Relaxed surfaces of Cd2Mn3O8 (C2/m)

Miller indices refer to the conventional cell with roughly a = 10.8 Å, b = 5.8 Å, c = 4.9 Å, beta = 109.5°. A slab's termination, or an adsorbate's site, needn't be the most stable one. Unless it was free, the lattice is the bulk crystal's, which may come from another functional.

A (31-1) slab with H added as an adsorbate (12 Cd, 1 H, 18 Mn and 48 O atoms, net moment 1 μB), relaxed in r2SCAN with the first 26 atoms held:
79
Lattice="9.9893 0 0 1.3409 10.142 0 0 0 22.2046" pbc="T T F"
O 8.039 0.932 5.991
O 6.839 3.473 5.972
O 3.714 6.004 5.992
O 2.513 8.545 5.973
Mn 6.488 1.732 6.423
O 4.556 2.032 6.373
Mn 2.162 6.803 6.423
O 10.22 7.103 6.373
O 1.472 5.051 6.774
O 7.136 10.122 6.77
Cd 3.62 3.964 6.88
Cd 9.286 9.035 6.88
Cd 9.784 1.681 7.045
Cd 5.461 6.752 7.044
Mn 4.094 0.433 7.104
Mn 9.76 5.503 7.106
O 2.145 0.856 7.28
O 7.81 5.928 7.279
O 9.136 3.748 7.454
O 4.812 8.819 7.453
Mn 7.243 4.07 7.605
Mn 2.919 9.141 7.605
O 5.49 4.646 8.012
O 11.155 9.717 8.013
O 6.947 2.28 8.071
O 2.622 7.351 8.071
O 2.805 3.189 8.835
O 8.479 8.246 8.807
O 4.152 0.797 8.854
O 9.825 5.838 8.87
Mn 2.379 1.425 9.157
Mn 8.044 6.505 9.156
O 0.539 1.73 9.286
O 6.198 6.793 9.279
O 7.501 4.66 9.534
O 3.187 9.73 9.529
Cd 9.603 3.662 9.797
Mn 5.669 5.071 9.841
Cd 5.327 8.749 9.809
Mn 11.326 10.136 9.846
Cd 6.049 1.387 9.905
Cd 1.716 6.503 9.887
O 8.163 0.442 10.181
O 3.824 5.492 10.178
O 5.131 3.343 10.421
O 10.779 8.428 10.414
Mn 8.894 8.751 10.537
Mn 3.285 3.639 10.555
O 1.503 4.3 10.848
O 7.167 9.428 10.785
O 2.866 1.88 10.902
O 8.495 6.985 10.884
O 8.731 2.83 11.645
O 0.178 0.436 11.682
O 5.835 5.519 11.686
O 4.399 7.902 11.658
Mn 8.434 1.039 12.1
Mn 4.081 6.086 12.064
O 2.199 6.419 12.226
O 6.565 1.372 12.304
O 3.524 4.249 12.427
O 9.22 9.302 12.44
Cd 5.91 3.43 12.636
Mn 1.576 4.675 12.598
Cd 1.494 8.468 12.651
Cd 1.944 1.136 12.823
Cd 7.69 6.24 12.83
Mn 7.345 9.774 12.783
O 9.872 5.14 12.947
O 4.194 0.234 13.348
Mn 9.178 3.389 13.293
Mn 4.811 8.373 13.338
O 1.118 3.088 13.364
O 6.713 8.141 13.426
O 8.865 1.635 13.736
O 7.63 4.192 13.724
O 4.467 6.677 13.738
O 3.256 9.198 13.719
H 4.222 0.45 14.29

A (31-1) slab with H added as an adsorbate (12 Cd, 1 H, 18 Mn and 48 O atoms, net moment 1 μB), relaxed in r2SCAN with the first 26 atoms held:
79
Lattice="9.9893 0 0 1.3409 10.142 0 0 0 22.2046" pbc="T T F"
O 8.039 0.932 5.991
O 6.839 3.473 5.972
O 3.714 6.004 5.992
O 2.513 8.545 5.973
Mn 6.488 1.732 6.423
O 4.556 2.032 6.373
Mn 2.162 6.803 6.423
O 10.22 7.103 6.373
O 1.472 5.051 6.774
O 7.136 10.122 6.77
Cd 3.62 3.964 6.88
Cd 9.286 9.035 6.88
Cd 9.784 1.681 7.045
Cd 5.461 6.752 7.044
Mn 4.094 0.433 7.104
Mn 9.76 5.503 7.106
O 2.145 0.856 7.28
O 7.81 5.928 7.279
O 9.136 3.748 7.454
O 4.812 8.819 7.453
Mn 7.243 4.07 7.605
Mn 2.919 9.141 7.605
O 5.49 4.646 8.012
O 11.155 9.717 8.013
O 6.947 2.28 8.071
O 2.622 7.351 8.071
O 2.799 3.195 8.827
O 8.485 8.242 8.799
O 4.151 0.8 8.851
O 9.828 5.837 8.868
Mn 8.043 6.502 9.146
Mn 2.378 1.43 9.151
O 0.536 1.731 9.284
O 6.2 6.793 9.284
O 7.503 4.662 9.538
O 3.186 9.733 9.532
Cd 9.604 3.659 9.799
Mn 5.665 5.07 9.847
Cd 5.315 8.754 9.808
Cd 6.04 1.385 9.911
Cd 1.724 6.498 9.892
Mn 11.328 10.14 9.851
O 8.156 0.44 10.178
O 3.826 5.49 10.185
O 5.128 3.345 10.415
O 10.78 8.427 10.413
Mn 3.287 3.645 10.547
Mn 8.889 8.754 10.529
O 7.167 9.394 10.774
O 2.869 1.889 10.884
O 1.503 4.302 10.851
O 8.509 6.981 10.874
O 4.416 7.867 11.648
O 0.178 0.441 11.687
O 8.737 2.819 11.653
O 5.837 5.502 11.703
Mn 8.424 1.027 12.096
Mn 4.08 6.083 12.103
O 6.531 1.381 12.292
O 2.195 6.406 12.25
O 3.524 4.225 12.432
O 9.188 9.32 12.438
Mn 1.589 4.643 12.607
Cd 1.445 8.457 12.629
Cd 5.854 3.413 12.68
Cd 7.777 6.068 12.71
Cd 2.057 1.117 12.814
Mn 7.295 9.797 12.774
O 9.881 5.097 12.975
O 5.503 10.125 13.149
Mn 9.191 3.33 13.309
Mn 4.724 8.431 13.311
O 1.132 3.045 13.352
O 6.866 8.008 13.567
O 8.848 1.592 13.744
O 7.631 4.117 13.746
O 3.195 9.199 13.702
O 4.446 6.679 13.759
H 6.997 7.981 14.523

A (31-1) slab with H added as an adsorbate (12 Cd, 1 H, 18 Mn and 48 O atoms, net moment 1 μB), relaxed in r2SCAN with the first 26 atoms held:
79
Lattice="9.9893 0 0 1.3409 10.142 0 0 0 22.2046" pbc="T T F"
O 8.039 0.932 5.991
O 6.839 3.473 5.972
O 3.714 6.004 5.992
O 2.513 8.545 5.973
Mn 6.488 1.732 6.423
O 4.556 2.032 6.373
Mn 2.162 6.803 6.423
O 10.22 7.103 6.373
O 1.472 5.051 6.774
O 7.136 10.122 6.77
Cd 3.62 3.964 6.88
Cd 9.286 9.035 6.88
Cd 9.784 1.681 7.045
Cd 5.461 6.752 7.044
Mn 4.094 0.433 7.104
Mn 9.76 5.503 7.106
O 2.145 0.856 7.28
O 7.81 5.928 7.279
O 9.136 3.748 7.454
O 4.812 8.819 7.453
Mn 7.243 4.07 7.605
Mn 2.919 9.141 7.605
O 5.49 4.646 8.012
O 11.155 9.717 8.013
O 6.947 2.28 8.071
O 2.622 7.351 8.071
O 2.811 3.183 8.822
O 8.476 8.255 8.82
O 4.157 0.764 8.867
O 9.826 5.844 8.866
Mn 2.381 1.427 9.153
Mn 8.046 6.508 9.153
O 0.536 1.735 9.277
O 6.204 6.799 9.282
O 7.499 4.663 9.534
O 3.174 9.74 9.528
Mn 9.988 0.012 9.845
Cd 9.597 3.664 9.803
Mn 5.672 5.073 9.846
Cd 6.048 1.406 9.887
Cd 1.72 6.492 9.893
Cd 5.237 8.704 9.858
O 8.151 0.42 10.159
O 3.815 5.487 10.187
O 5.127 3.349 10.415
O 10.797 8.423 10.425
Mn 3.28 3.63 10.555
Mn 8.947 8.726 10.551
O 1.499 4.313 10.832
O 7.158 9.378 10.844
O 2.85 1.883 10.887
O 8.523 6.969 10.879
O 8.715 2.811 11.627
O 4.265 7.808 11.592
O 0.18 0.454 11.676
O 5.821 5.528 11.691
Mn 4.064 6.094 12.02
Mn 8.412 1.018 12.084
O 6.529 1.353 12.219
O 2.199 6.371 12.315
O 3.506 4.19 12.417
O 9.181 9.313 12.406
Mn 1.558 4.621 12.598
Cd 1.692 8.501 12.591
Mn 7.265 9.74 12.605
Cd 5.845 3.401 12.659
Cd 7.717 6.203 12.818
Cd 2.047 1.126 12.861
O 9.853 5.097 12.943
O 4.257 0.114 13.047
O 1.088 3.041 13.348
Mn 9.145 3.351 13.282
O 6.816 8.144 13.359
Mn 4.914 8.543 13.437
O 8.791 1.612 13.725
O 7.594 4.16 13.701
O 4.504 6.607 13.848
O 3.277 9.283 13.813
H 3.749 6.483 14.434

A (31-1) slab with H added as an adsorbate (12 Cd, 1 H, 18 Mn and 48 O atoms, net moment 1 μB), relaxed in r2SCAN with the first 26 atoms held:
79
Lattice="9.9893 0 0 1.3409 10.142 0 0 0 22.2046" pbc="T T F"
O 8.039 0.932 5.991
O 6.839 3.473 5.972
O 3.714 6.004 5.992
O 2.513 8.545 5.973
Mn 6.488 1.732 6.423
O 4.556 2.032 6.373
Mn 2.162 6.803 6.423
O 10.22 7.103 6.373
O 1.472 5.051 6.774
O 7.136 10.122 6.77
Cd 3.62 3.964 6.88
Cd 9.286 9.035 6.88
Cd 9.784 1.681 7.045
Cd 5.461 6.752 7.044
Mn 4.094 0.433 7.104
Mn 9.76 5.503 7.106
O 2.145 0.856 7.28
O 7.81 5.928 7.279
O 9.136 3.748 7.454
O 4.812 8.819 7.453
Mn 7.243 4.07 7.605
Mn 2.919 9.141 7.605
O 5.49 4.646 8.012
O 11.155 9.717 8.013
O 6.947 2.28 8.071
O 2.622 7.351 8.071
O 2.808 3.18 8.818
O 8.464 8.257 8.818
O 4.159 0.761 8.865
O 9.825 5.844 8.867
Mn 2.385 1.427 9.147
Mn 8.039 6.503 9.152
O 0.537 1.727 9.294
O 6.197 6.807 9.28
O 7.5 4.667 9.534
O 3.173 9.735 9.525
Cd 9.592 3.663 9.805
Mn 5.658 5.083 9.849
Mn 1.341 10.14 9.842
Cd 6.047 1.405 9.892
Cd 1.741 6.465 9.889
Cd 5.218 8.697 9.878
O 8.153 0.415 10.177
O 3.811 5.468 10.16
O 5.137 3.351 10.421
O 10.781 8.405 10.386
Mn 3.291 3.645 10.548
Mn 8.935 8.717 10.541
O 1.499 4.285 10.847
O 2.884 1.876 10.87
O 8.515 6.964 10.882
O 7.149 9.369 10.85
O 8.737 2.775 11.636
O 4.183 7.878 11.633
O 0.198 0.393 11.704
O 5.827 5.549 11.673
Mn 8.415 0.993 12.102
Mn 4.068 6.117 12.095
O 6.525 1.334 12.248
O 2.166 6.362 12.299
O 3.515 4.188 12.417
O 9.18 9.293 12.414
Mn 1.575 4.608 12.611
Cd 1.592 8.431 12.558
Mn 7.255 9.723 12.617
Cd 5.839 3.418 12.656
Cd 2.09 1.127 12.776
Cd 7.719 6.166 12.82
O 4.193 0.002 13.009
O 9.858 5.064 12.956
Mn 9.163 3.321 13.288
O 1.108 3.01 13.354
O 6.89 8.13 13.435
Mn 4.98 8.356 13.412
O 8.811 1.576 13.742
O 7.604 4.121 13.701
O 4.533 6.606 13.752
O 3.171 9.264 13.927
H 2.936 9.327 14.859

A (31-1) slab (12 Cd, 18 Mn and 48 O atoms), relaxed in r2SCAN with the first 26 atoms held:
78
Lattice="9.9893 0 0 1.3409 10.142 0 0 0 22.2046" pbc="T T F"
O 8.039 0.932 5.991
O 6.839 3.473 5.972
O 3.714 6.004 5.992
O 2.513 8.545 5.973
Mn 6.488 1.732 6.423
O 4.556 2.032 6.373
Mn 2.162 6.803 6.423
O 10.22 7.103 6.373
O 1.472 5.051 6.774
O 7.136 10.122 6.77
Cd 3.62 3.964 6.88
Cd 9.286 9.035 6.88
Cd 9.784 1.681 7.045
Cd 5.461 6.752 7.044
Mn 4.094 0.433 7.104
Mn 9.76 5.503 7.106
O 2.145 0.856 7.28
O 7.81 5.928 7.279
O 9.136 3.748 7.454
O 4.812 8.819 7.453
Mn 7.243 4.07 7.605
Mn 2.919 9.141 7.605
O 5.49 4.646 8.012
O 11.155 9.717 8.013
O 6.947 2.28 8.071
O 2.622 7.351 8.071
O 2.805 3.182 8.821
O 8.467 8.254 8.819
O 4.162 0.773 8.865
O 9.826 5.845 8.866
Mn 2.378 1.429 9.156
Mn 8.042 6.5 9.154
O 0.535 1.728 9.288
O 6.199 6.799 9.286
O 7.502 4.661 9.531
O 3.178 9.731 9.531
Cd 9.593 3.662 9.808
Cd 5.269 8.733 9.807
Mn 9.986 0 9.851
Cd 6.055 1.412 9.893
Mn 5.662 5.072 9.85
Cd 1.731 6.482 9.894
O 8.146 0.412 10.169
O 3.822 5.482 10.17
O 5.125 3.344 10.415
O 10.788 8.415 10.414
Mn 3.281 3.643 10.548
Mn 8.945 8.715 10.546
O 1.498 4.3 10.837
O 7.162 9.371 10.836
O 2.855 1.889 10.882
O 8.519 6.961 10.881
O 8.705 2.793 11.63
O 4.379 7.864 11.631
O 0.168 0.424 11.689
O 5.834 5.497 11.688
Mn 8.405 1.003 12.095
Mn 4.081 6.074 12.095
O 6.513 1.327 12.246
O 2.188 6.396 12.248
O 3.515 4.217 12.422
O 9.178 9.287 12.42
Mn 1.566 4.64 12.598
Mn 7.23 9.713 12.596
Cd 5.864 3.393 12.66
Cd 1.537 8.461 12.66
Cd 2.036 1.107 12.822
Cd 7.703 6.179 12.822
O 4.19 0.024 12.934
O 9.855 5.093 12.937
O 1.105 3.039 13.327
Mn 9.162 3.34 13.279
O 6.769 8.113 13.326
Mn 4.837 8.413 13.278
O 8.809 1.598 13.728
O 7.611 4.139 13.709
O 4.486 6.672 13.727
O 3.287 9.21 13.71
